Relaxed structures from a DFT study of Hg on Hf's site in HfO2 (P21/c)

They can include metastable forms and reference structures, such as a clean host or a free molecule. Learned potentials proposed many of the starting structures, and made any amorphous part.

A periodic cell (Hf47HgO96), relaxed in r2SCAN:
144
Lattice="-4.2421 10.3633 -5.2226 4.2421 10.3633 5.2226 11.0983 -5.1817 -5.2226" pbc="T T T"
Hf 7.739 7.547 -8.89
O 6.062 6.534 -8.056
O 6.568 3.822 -7.831
O 6.652 9.144 -7.727
O 8.48 1.755 -7.004
O 3.36 6.915 -7.013
O 8.444 7.102 -6.965
Hf 5.112 7.965 -6.762
Hf 5.082 2.811 -6.747
Hf -0.025 7.985 -6.744
Hf 7.329 0.234 -6.312
Hg 7.358 5.317 -6.306
Hf 2.197 5.397 -6.308
Hf 2.175 10.565 -6.309
Hf 7.312 10.604 -6.323
O 9.071 9.586 -6.066
O 9.047 -0.86 -6.035
O 3.908 4.328 -6.024
O -1.202 9.473 -6.003
O 3.899 9.494 -6.029
O 9.213 4.315 -5.882
O 10.864 -3.86 -5.359
O 5.721 1.274 -5.355
O 10.861 1.333 -5.326
O 0.625 6.518 -5.335
O 10.833 6.513 -5.296
O 0.611 11.704 -5.322
O 5.719 11.711 -5.33
O 10.854 11.709 -5.323
O 5.689 6.61 -5.2
O 1.116 9.027 -5.097
O 6.224 9.099 -5.139
O 6.124 3.736 -5.043
O 8.047 0.86 -4.417
O 2.926 6.037 -4.39
O -2.184 11.22 -4.389
O 2.913 11.239 -4.404
O 8.032 11.229 -4.405
Hf 4.609 10.176 -4.154
Hf 9.757 10.159 -4.151
Hf 9.773 -0.219 -4.127
Hf 4.668 4.964 -4.127
Hf -0.468 10.142 -4.114
Hf 9.771 15.332 -4.122
Hf 9.875 4.894 -4.05
Hf 6.863 2.342 -3.696
Hf 12.02 2.352 -3.686
Hf 1.761 7.551 -3.696
Hf 12.019 7.56 -3.707
Hf 6.734 7.7 -3.731
Hf 1.74 12.744 -3.675
Hf 6.855 12.742 -3.695
Hf 11.971 12.755 -3.69
O 8.59 8.602 -3.462
O 8.561 -1.692 -3.414
O 8.614 3.41 -3.421
O 3.468 3.452 -3.418
O 7.929 5.983 -3.435
O 3.5 8.624 -3.413
O -1.641 8.653 -3.378
O -1.603 13.804 -3.443
O 8.518 13.85 -3.415
O 3.45 13.866 -3.409
O 5.286 1.229 -2.727
O 10.42 1.268 -2.718
O 0.2 6.429 -2.719
O 10.482 6.44 -2.712
O 0.18 11.62 -2.701
O 5.28 11.605 -2.717
O 10.417 11.582 -2.723
O 5.297 16.796 -2.735
O 5.327 6.451 -2.633
O 5.781 -1.267 -2.502
O 0.698 3.916 -2.494
O 5.766 3.893 -2.48
O 10.921 3.918 -2.48
O 0.69 9.106 -2.483
O 5.804 9.087 -2.5
O 10.92 9.099 -2.497
O 0.693 14.3 -2.496
O 5.776 14.283 -2.495
O 7.845 6.603 -2.086
O 2.499 1.703 -1.811
O 7.597 1.707 -1.786
O 12.729 1.76 -1.781
O 2.486 6.915 -1.772
O 12.746 6.919 -1.788
O 2.494 12.093 -1.797
O 7.612 12.057 -1.807
O 2.526 17.223 -1.843
Hf 9.446 8.016 -1.551
Hf -0.873 2.804 -1.512
Hf 4.192 2.786 -1.525
Hf 9.313 2.79 -1.516
Hf -0.878 7.987 -1.502
Hf 4.19 7.977 -1.494
Hf -0.907 13.176 -1.512
Hf 4.215 13.18 -1.518
Hf 1.32 0.207 -1.08
Hf 6.364 5.307 -1.067
Hf 1.32 5.38 -1.082
Hf 11.578 5.407 -1.07
Hf 1.314 10.583 -1.076
Hf 6.437 10.581 -1.084
Hf 1.323 15.76 -1.072
O 3.06 4.322 -0.812
O 8.113 4.266 -0.793
O 13.283 4.322 -0.81
O 8.106 9.357 -0.821
O 3.056 9.523 -0.82
O 3.039 14.67 -0.794
O 4.851 6.502 -0.082
O 9.975 6.53 -0.135
O 4.876 11.696 -0.116
O 0.25 3.842 0.121
O 5.365 3.856 0.12
O 10.446 3.861 0.11
O 5.351 9.018 0.106
O 10.48 9.022 0.097
O 0.248 14.215 0.127
O 5.355 14.207 0.113
O 0.26 19.394 0.089
O 0.355 9.024 0.174
O 7.244 6.168 0.653
O 2.061 6.022 0.831
O 12.268 6.044 0.813
O 2.079 11.237 0.812
O 7.191 11.219 0.783
O 2.077 16.42 0.813
Hf 3.778 4.962 1.114
Hf 8.898 4.971 1.068
Hf 3.794 10.149 1.089
Hf 8.902 10.123 1.076
Hf 3.789 15.333 1.092
Hf 6.001 7.559 1.523
Hf 11.119 7.554 1.532
Hf 6.003 12.733 1.515
O 2.643 8.627 1.799
O 7.703 8.661 1.827
O 2.628 13.824 1.808
O 4.434 6.442 2.514
O 4.434 11.617 2.488
O 4.942 9.109 2.718
Hf 3.369 7.998 3.707

A periodic cell (Hf47HgO96, charge -1, net moment 1 μB), relaxed in r2SCAN:
144
Lattice="-4.2421 10.3633 -5.2226 4.2421 10.3633 5.2226 11.0983 -5.1817 -5.2226" pbc="T T T"
Hf 7.746 7.546 -8.915
O 6.153 6.441 -7.95
O 6.661 3.942 -7.729
O 6.663 9.109 -7.727
O 8.48 1.732 -7.025
O 3.363 6.923 -7.013
O 8.454 6.913 -7.022
Hf 5.093 2.811 -6.754
Hf -0.022 7.996 -6.747
Hf 5.096 7.989 -6.749
Hf 7.3 0.243 -6.299
Hf 2.203 5.4 -6.315
Hf 7.305 5.392 -6.305
Hf 2.199 10.584 -6.313
Hf 7.305 10.576 -6.311
O 9.032 -0.855 -6.046
O 3.924 4.335 -6.047
O 9.003 4.291 -6.035
O -1.183 9.509 -6.039
O 3.928 9.514 -6.049
O 9.01 9.49 -6.035
O 10.751 6.416 -5.453
O 10.863 -3.853 -5.323
O 5.732 1.343 -5.333
O 10.85 1.318 -5.338
O 0.634 6.534 -5.335
O 5.725 6.516 -5.336
O 0.629 11.698 -5.346
O 5.729 11.705 -5.334
O 10.851 11.704 -5.335
O 6.221 3.845 -5.112
O 1.125 9.034 -5.109
O 6.224 9.025 -5.115
O 8.045 0.864 -4.386
O 2.922 6.033 -4.401
O 8.031 6.029 -4.401
O -2.177 11.217 -4.404
O 2.931 11.214 -4.402
O 8.028 11.226 -4.402
Hf 9.769 -0.216 -4.137
Hf 4.652 4.963 -4.135
Hf 9.804 5.001 -4.144
Hf -0.447 10.149 -4.13
Hf 4.662 10.149 -4.136
Hf 9.747 10.149 -4.116
Hf 9.764 15.328 -4.141
Hf 6.883 2.39 -3.695
Hf 11.99 2.368 -3.702
Hf 6.87 7.548 -3.701
Hf 1.773 7.573 -3.692
Hg 12.059 7.672 -3.657
Hf 1.762 12.735 -3.7
Hf 6.863 12.741 -3.697
Hf 11.985 12.741 -3.705
O 8.6 -1.734 -3.433
O 3.493 3.442 -3.433
O 8.606 3.461 -3.425
O -1.622 8.631 -3.431
O 3.506 8.616 -3.448
O 8.571 8.625 -3.431
O -1.628 13.802 -3.43
O 3.493 13.809 -3.426
O 8.582 13.827 -3.428
O 0.198 11.628 -2.758
O 5.309 1.258 -2.726
O 10.409 1.252 -2.724
O 0.198 6.447 -2.722
O 5.293 6.426 -2.726
O 5.296 11.623 -2.721
O 10.4 11.69 -2.742
O 5.297 16.801 -2.712
O 10.321 6.396 -2.642
O 5.792 -1.253 -2.49
O 0.744 3.937 -2.481
O 5.798 3.927 -2.499
O 10.93 3.911 -2.509
O 0.683 9.106 -2.5
O 5.798 9.115 -2.506
O 0.686 14.28 -2.504
O 5.795 14.293 -2.502
O 10.755 9.255 -2.416
O 2.503 1.729 -1.791
O 7.607 1.746 -1.786
O 12.717 1.725 -1.787
O 2.506 6.917 -1.793
O 7.577 6.93 -1.78
O 2.494 12.108 -1.787
O 7.606 12.099 -1.794
O 2.495 17.282 -1.781
O 12.759 6.901 -1.685
Hf -0.848 2.819 -1.489
Hf 4.226 2.804 -1.527
Hf 9.337 2.816 -1.535
Hf -0.893 7.995 -1.518
Hf 4.245 7.984 -1.524
Hf 9.33 7.994 -1.518
Hf -0.896 13.142 -1.515
Hf 4.216 13.173 -1.517
Hf 1.328 0.208 -1.089
Hf 1.343 5.409 -1.084
Hf 6.437 5.399 -1.084
Hf 11.519 5.392 -1.096
Hf 1.334 10.584 -1.066
Hf 6.434 10.579 -1.08
Hf 1.316 15.752 -1.089
O 3.088 9.491 -0.861
O 3.065 4.323 -0.815
O 8.166 4.33 -0.813
O 13.272 4.316 -0.823
O 8.148 9.508 -0.798
O 3.06 14.703 -0.82
O 4.863 6.51 -0.104
O 9.967 6.523 -0.081
O 4.867 11.704 -0.107
O 0.25 3.841 0.115
O 5.365 3.841 0.112
O 10.47 3.851 0.106
O 0.237 8.99 0.103
O 5.382 9.014 0.106
O 10.467 9.03 0.143
O 0.183 14.249 0.064
O 5.374 14.219 0.105
O 0.244 19.395 0.113
O 2.057 6.017 0.826
O 7.167 6.035 0.829
O 12.279 6.04 0.814
O 2.056 11.046 0.799
O 7.171 11.228 0.823
O 2.055 16.382 0.828
Hf 3.79 4.951 1.096
Hf 8.896 4.97 1.093
Hf 3.773 10.137 1.076
Hf 8.897 10.148 1.091
Hf 3.826 15.381 1.065
Hf 5.995 7.556 1.531
Hf 11.11 7.559 1.525
Hf 5.993 12.738 1.528
O 2.652 8.561 1.778
O 7.728 8.63 1.801
O 2.832 13.802 1.818
O 4.436 6.419 2.506
O 4.446 11.605 2.514
O 4.932 9.092 2.736
Hf 3.346 7.985 3.699

A periodic cell (Hf47HgO96, charge -2), relaxed in r2SCAN:
144
Lattice="-4.2421 10.3633 -5.2226 4.2421 10.3633 5.2226 11.0983 -5.1817 -5.2226" pbc="T T T"
Hf 7.735 7.547 -8.923
O 6.148 6.443 -7.945
O 6.658 3.944 -7.728
O 6.652 9.11 -7.729
O 8.472 1.737 -7.023
O 3.348 6.945 -6.986
O 8.453 6.908 -7.031
Hf 5.094 2.806 -6.756
Hf -0.021 7.995 -6.742
Hf 5.092 7.987 -6.747
Hf 7.294 0.232 -6.312
Hf 2.196 5.402 -6.309
Hf 7.311 5.393 -6.304
Hf 2.2 10.586 -6.317
Hf 7.292 10.579 -6.313
O 3.929 4.342 -6.057
O 3.932 9.526 -6.058
O 9.034 -0.822 -6.042
O 8.998 4.288 -6.031
O -1.182 9.512 -6.038
O 8.953 9.465 -6.039
O 10.737 6.415 -5.469
O 0.632 11.701 -5.351
O 10.871 -3.861 -5.309
O 5.731 1.34 -5.337
O 10.849 1.322 -5.332
O 0.645 6.545 -5.333
O 5.725 6.515 -5.336
O 5.719 11.703 -5.331
O 10.841 11.732 -5.333
O 6.223 3.841 -5.113
O 1.128 9.04 -5.106
O 6.212 9.022 -5.112
O 8.038 0.862 -4.383
O 2.922 6.021 -4.392
O 8.025 6.027 -4.398
O -2.166 11.23 -4.406
O 2.927 11.209 -4.399
O 8.021 11.221 -4.404
Hf 9.765 -0.216 -4.14
Hf 4.656 4.96 -4.139
Hf 9.807 5.005 -4.125
Hf -0.447 10.15 -4.132
Hf 4.658 10.148 -4.134
Hf 9.752 10.142 -4.137
Hf 9.757 15.328 -4.133
Hg 12.024 7.628 -3.76
Hf 6.887 2.388 -3.696
Hf 11.99 2.368 -3.701
Hf 1.763 7.562 -3.694
Hf 6.871 7.551 -3.698
Hf 1.762 12.739 -3.704
Hf 6.863 12.738 -3.697
Hf 11.983 12.741 -3.709
O 3.503 8.608 -3.455
O 8.601 -1.749 -3.443
O 3.508 3.427 -3.445
O 8.609 3.463 -3.422
O -1.623 8.638 -3.427
O 8.573 8.621 -3.435
O -1.633 13.809 -3.435
O 3.498 13.802 -3.429
O 8.597 13.794 -3.432
O 0.201 11.627 -2.763
O 5.315 1.256 -2.73
O 10.404 1.255 -2.724
O 0.189 6.444 -2.714
O 5.29 6.425 -2.727
O 5.295 11.619 -2.717
O 10.401 11.677 -2.744
O 5.29 16.797 -2.702
O 10.252 6.345 -2.598
O 5.792 -1.252 -2.492
O 0.808 3.939 -2.474
O 5.803 3.931 -2.502
O 10.949 3.902 -2.506
O 0.683 9.103 -2.499
O 5.792 9.115 -2.505
O 0.695 14.278 -2.534
O 5.796 14.293 -2.498
O 10.775 9.235 -2.443
O 2.512 1.724 -1.792
O 12.719 1.719 -1.789
O 7.607 1.755 -1.781
O 2.502 6.914 -1.793
O 7.562 6.948 -1.77
O 2.49 12.108 -1.783
O 7.6 12.102 -1.786
O 2.495 17.295 -1.783
O 12.746 6.914 -1.568
Hf -0.911 2.807 -1.508
Hf 4.229 2.804 -1.533
Hf 9.346 2.825 -1.531
Hf -0.899 7.992 -1.514
Hf 4.239 7.98 -1.527
Hf 9.35 7.979 -1.531
Hf -0.902 13.164 -1.53
Hf 4.215 13.175 -1.513
Hf 1.322 0.215 -1.083
Hf 1.335 5.394 -1.086
Hf 6.441 5.402 -1.085
Hf 11.538 5.422 -1.086
Hf 1.329 10.578 -1.074
Hf 6.437 10.576 -1.075
Hf 1.308 15.75 -1.087
O 3.09 9.495 -0.869
O 3.077 4.327 -0.819
O 8.168 4.337 -0.814
O 13.275 4.308 -0.811
O 8.154 9.509 -0.806
O 3.059 14.705 -0.826
O 4.864 6.511 -0.105
O 9.964 6.532 -0.056
O 4.862 11.703 -0.102
O 0.141 14.324 -0.017
O 0.238 3.84 0.114
O 5.373 3.839 0.101
O 10.461 3.84 0.113
O 0.236 8.992 0.102
O 5.38 9.012 0.107
O 10.472 9.029 0.134
O 5.375 14.217 0.101
O 0.257 19.402 0.115
O 2.059 6.013 0.828
O 7.165 6.027 0.835
O 2.048 11.021 0.804
O 7.168 11.222 0.827
O 2.053 16.396 0.819
O 12.236 5.974 0.899
Hf 3.794 4.954 1.087
Hf 8.904 4.969 1.095
Hf 3.778 10.135 1.078
Hf 8.897 10.145 1.082
Hf 3.812 15.346 1.091
Hf 6.001 7.554 1.535
Hf 11.108 7.551 1.53
Hf 5.985 12.747 1.539
O 2.659 8.555 1.773
O 7.733 8.627 1.795
O 2.838 13.829 1.836
O 4.437 6.417 2.506
O 4.441 11.6 2.519
O 4.933 9.093 2.736
Hf 3.345 7.99 3.702
